Relaxed surfaces of MgCu4In (F-43m)

Miller indices refer to the conventional cell with roughly a = 7.0 Å. A slab's termination, or an adsorbate's site, needn't be the most stable one. Unless it was free, the lattice is the bulk crystal's, which may come from another functional.

A (100) slab (32 Cu, 8 In and 8 Mg atoms), relaxed in r2SCAN:
48
Lattice="6.9874 0 0 0 6.9874 0 0 0 28.3147" pbc="T T F"
Mg 0 0 7.509
Cu 4.444 0.724 8.182
Cu 6.263 2.543 8.182
Cu 0.724 4.444 8.182
Cu 2.543 6.263 8.182
In 1.948 1.948 8.626
In 5.039 5.039 8.626
Cu 4.38 2.607 9.766
Cu 2.607 4.38 9.766
Cu 6.11 0.878 9.918
Cu 0.878 6.11 9.918
Mg 3.494 0 10.694
Mg 0 3.494 10.694
Cu 2.618 2.618 11.501
Cu 4.369 4.369 11.501
Cu 0.884 0.884 11.572
Cu 6.103 6.103 11.572
In 5.233 1.754 12.438
In 1.754 5.233 12.438
Cu 2.637 0.897 13.284
Cu 0.897 2.637 13.284
Cu 6.09 4.351 13.284
Cu 4.351 6.09 13.284
Mg 0 0 14.165
Mg 3.494 3.494 14.15
Cu 4.391 0.857 15.03
Cu 6.131 2.597 15.03
Cu 0.857 4.391 15.03
Cu 2.597 6.131 15.03
In 1.74 1.74 15.877
In 5.248 5.248 15.877
Cu 4.378 2.609 16.743
Cu 2.609 4.378 16.743
Cu 6.112 0.875 16.814
Cu 0.875 6.112 16.814
Mg 3.494 0 17.62
Mg 0 3.494 17.62
Cu 2.616 2.616 18.396
Cu 4.371 4.371 18.396
Cu 0.886 0.886 18.549
Cu 6.101 6.101 18.549
In 5.442 1.545 19.688
In 1.545 5.442 19.688
Cu 2.77 0.951 20.133
Cu 0.951 2.77 20.133
Cu 6.037 4.218 20.133
Cu 4.218 6.037 20.133
Mg 3.494 3.494 20.805

A (100) slab (16 Cu, 4 In and 4 Mg atoms), relaxed in r2SCAN with the first 9 atoms held:
24
Lattice="4.9408 0 0 0 4.9408 0 0 0 27.4391" pbc="T T F"
In 0 2.47 11.535
Cu 1.238 0 12.406
Cu 3.703 0 12.406
Mg 2.47 2.47 13.282
Cu 0 1.238 14.157
Cu 0 3.703 14.157
In 2.47 0 15.029
Cu 1.232 2.47 15.9
Cu 3.709 2.47 15.9
Cu 0 1.183 7.317
Cu 0 3.758 7.317
In 2.47 0 7.852
Cu 1.242 2.47 8.915
Cu 3.698 2.47 8.915
Mg 0 0 9.814
Cu 2.47 1.231 10.646
Cu 2.47 3.71 10.646
Mg 0 0 16.752
Cu 2.47 1.23 17.62
Cu 2.47 3.711 17.62
In 0 2.47 18.588
Cu 1.209 0 19.332
Cu 3.732 0 19.332
Mg 2.47 2.47 20.055

A (111) slab (16 Cu, 4 In and 4 Mg atoms), relaxed in r2SCAN with the first 8 atoms held:
24
Lattice="4.9408 0 0 -2.4704 4.2789 0 0 0 28.9625" pbc="T T F"
Cu 2.47 1.426 11.712
Mg 0 2.853 12.213
Cu 1.238 0.715 13.724
Cu 3.703 0.715 13.724
Cu 2.47 2.849 13.724
In 0 2.853 15.238
Cu 0 0 15.746
Mg 2.47 1.426 16.247
In 2.47 1.426 7.298
Cu 0 2.853 7.654
Mg 0 0 8.157
Cu -1.224 2.146 9.719
Cu 1.224 2.146 9.719
Cu 0 4.265 9.719
In 0 0 11.209
Cu 0 1.421 17.764
Cu -1.239 3.568 17.764
Cu 1.239 3.568 17.764
In 2.47 1.426 19.206
Cu 0 2.853 19.761
Mg 0 0 20.378
Cu 2.47 0.016 21.68
Cu 1.249 2.131 21.68
Cu 3.691 2.131 21.68

A (110) slab (20 Cu, 5 In and 5 Mg atoms), relaxed in r2SCAN:
30
Lattice="4.9408 0 0 0 6.9874 0 0 0 26.6859" pbc="T T F"
Cu 0 2.821 7.437
In 0 5.361 8.311
Cu 1.23 0.874 8.46
Cu 3.711 0.874 8.46
Mg 2.47 3.47 8.455
Cu 2.47 6.046 9.52
Cu 0 2.563 9.728
In 2.47 1.713 10.927
Cu 1.238 4.358 10.878
Cu 3.702 4.358 10.878
Mg 0 6.92 10.889
Cu 0 2.612 12.129
Cu 2.47 6.103 12.075
Cu 1.225 0.839 13.343
Cu 3.715 0.839 13.343
Mg 2.47 3.503 13.343
In 0 5.227 13.343
Cu 0 2.612 14.557
Cu 2.47 6.103 14.611
In 2.47 1.713 15.759
Cu 1.238 4.358 15.808
Cu 3.702 4.358 15.808
Mg 0 6.92 15.797
Cu 0 2.563 16.958
Cu 2.47 6.046 17.166
Cu 1.23 0.874 18.225
Cu 3.711 0.874 18.225
Mg 2.47 3.47 18.231
In 0 5.361 18.375
Cu 0 2.821 19.249

A (311) slab (20 Cu, 5 In and 5 Mg atoms), relaxed in r2SCAN with the first 11 atoms held:
30
Lattice="4.9408 0 0 -2.4704 8.1934 0 0 0 24.0831" pbc="T T F"
Cu 1.232 2.608 10.328
Cu 3.709 2.608 10.328
Cu 0 6.706 10.333
In 2.47 5.214 10.593
Cu 2.47 0.741 11.384
Mg 0 4.469 12.173
Cu 2.47 2.981 12.44
Cu -1.232 7.077 12.434
Cu 1.232 7.077 12.434
In 0 1.49 12.7
Cu 2.47 5.21 13.49
Cu 2.47 8.184 7.402
Mg 2.47 3.765 8.006
In 2.47 0.714 8.288
Cu 0 2.192 8.257
Cu -1.256 6.307 8.267
Cu 1.256 6.307 8.267
Cu 0 4.447 9.233
Mg 0 0.017 10.101
Mg 2.47 0.754 14.217
Cu 1.233 3.356 14.52
Cu 3.707 3.356 14.52
Cu 2.47 7.448 14.542
In 0 5.962 14.834
Cu 0 1.512 15.629
Mg 2.47 5.235 16.38
Cu -1.192 7.861 16.542
Cu 1.192 7.861 16.542
Cu 0 3.79 16.589
In 2.47 2.228 16.891

A (331) slab (28 Cu, 7 In and 7 Mg atoms), relaxed in r2SCAN with the first 16 atoms held:
42
Lattice="4.9408 0 0 2.4704 10.7682 0 0 0 25.3582" pbc="T T F"
Cu 1.238 5.386 10.977
Cu 3.703 5.386 10.977
Cu 4.941 10.767 10.981
In 2.47 2.834 11.578
Cu 2.47 7.365 11.776
Mg 4.941 1.133 11.979
Cu 4.941 3.966 12.584
Cu 3.709 9.353 12.58
Cu 6.173 9.353 12.58
In 4.941 6.801 13.181
Cu 2.47 0.564 13.379
Mg 2.47 5.101 13.582
Cu 1.232 2.552 14.183
Cu 3.709 2.552 14.183
Cu 2.47 7.933 14.187
In 0 0 14.784
Mg 4.941 0.006 7.398
Cu 4.941 3.044 7.92
Cu 3.713 8.264 7.93
Cu 6.169 8.264 7.93
In 4.941 5.75 8.259
Cu 4.941 10.25 8.526
Mg 2.47 3.95 8.781
Cu 1.239 1.443 9.34
Cu 3.702 1.443 9.34
Cu 2.47 6.705 9.309
In 2.47 9.631 10.078
Cu 4.941 3.381 10.248
Mg 4.941 7.892 10.408
Cu 4.941 4.524 14.973
Mg 4.941 9.077 15.074
Cu 2.47 1.09 15.74
Cu 3.695 6.531 15.776
Cu 6.186 6.531 15.776
In 2.47 4.122 16.568
Cu 2.47 8.526 16.619
Mg 4.941 2.281 16.795
Cu 4.941 5.084 17.318
Cu 3.713 10.473 17.355
Cu 6.168 10.473 17.355
In 4.941 7.963 17.812
Cu 2.47 1.809 17.948

A (211) slab (32 Cu, 8 In and 8 Mg atoms), relaxed in r2SCAN with the first 18 atoms held:
48
Lattice="4.9408 0 0 0 12.1025 0 0 0 25.0354" pbc="T T F"
Cu 1.232 6.557 10.734
Cu 3.709 6.557 10.734
Mg 2.47 0 11.449
Cu 2.47 4.535 11.449
In 2.47 9.077 11.449
Cu 0 10.591 11.452
Cu 1.238 2.523 12.16
Cu 3.703 2.523 12.16
Cu 0 0.501 12.875
In 0 5.043 12.875
Cu 2.47 6.557 12.879
Mg 0 8.068 12.875
Cu 1.232 10.591 13.587
Cu 3.709 10.591 13.587
In 2.47 1.009 14.301
Cu 0 2.523 14.305
Mg 2.47 4.034 14.301
Cu 2.47 8.569 14.301
Mg 0 0.087 7.225
In 0 9.162 7.254
Cu 2.47 10.439 7.259
Cu 0 4.549 7.437
Cu 1.214 2.519 7.929
Cu 3.727 2.519 7.929
In 2.47 5.042 8.439
Cu 2.47 0.503 8.509
Cu 0 6.665 8.533
Mg 2.47 8.037 8.615
Cu 1.242 10.642 9.358
Cu 3.699 10.642 9.358
Cu 2.47 2.509 10.029
In 0 1.036 10.074
Mg 0 4.082 10.065
Cu 0 8.58 10.059
Cu 1.235 6.536 14.988
Cu 3.706 6.536 14.988
In 0 9.026 15.74
Cu 2.47 10.596 15.685
Mg 0 0.088 15.844
Cu 0 4.521 15.766
Cu 1.272 2.543 16.417
Cu 3.668 2.543 16.417
Cu 2.47 0.482 17.08
Cu 0 6.58 17.111
Mg 2.47 8.012 17.146
In 2.47 5.002 17.154
Cu 1.222 10.507 17.692
Cu 3.719 10.507 17.692

A (210) slab (28 Cu, 7 In and 7 Mg atoms), relaxed in r2SCAN with the first 16 atoms held:
42
Lattice="6.9874 0 0 -3.4937 7.8121 0 0 0 25.273" pbc="T T F"
Mg 0 6.25 10.683
Cu 4.369 1.171 11.07
Cu 2.618 5.075 11.074
In -1.747 3.906 11.464
Cu 2.618 2.737 11.853
Cu -2.618 6.641 11.857
Mg 0 1.562 12.245
Cu 2.618 0.388 12.637
Cu 0.876 4.296 12.633
In 1.747 7.031 13.026
Cu 4.369 1.954 13.42
Cu -0.876 5.862 13.416
Mg 3.494 4.687 13.807
Cu -0.876 3.513 14.199
Cu -2.618 7.421 14.195
In 1.747 2.344 14.589
Cu 4.095 5.214 7.37
Mg 6.862 0.004 7.755
Cu -0.949 6.644 8.049
Cu 0.958 2.695 8.105
In 1.532 5.396 8.07
Cu -0.926 4.265 8.645
Cu 4.329 0.265 8.783
Mg 3.557 3.109 9.069
Cu 6.076 1.934 9.479
Cu -2.607 5.829 9.591
In 1.796 0.808 9.885
Cu 0.831 3.558 10.318
Cu 2.613 7.417 10.342
Cu 6.105 1.172 14.954
Cu 0.871 5.053 14.955
Mg -0.059 7.768 15.262
Cu 2.614 6.611 15.739
Cu 4.434 2.81 15.825
In -1.887 5.472 16.343
Cu 2.603 4.275 16.485
Cu 0.785 0.435 16.625
Mg 0.042 3.115 16.916
Cu 2.63 1.931 17.16
Cu 0.774 5.834 17.189
In 5.2 0.694 17.589
Cu -0.783 7.469 17.851
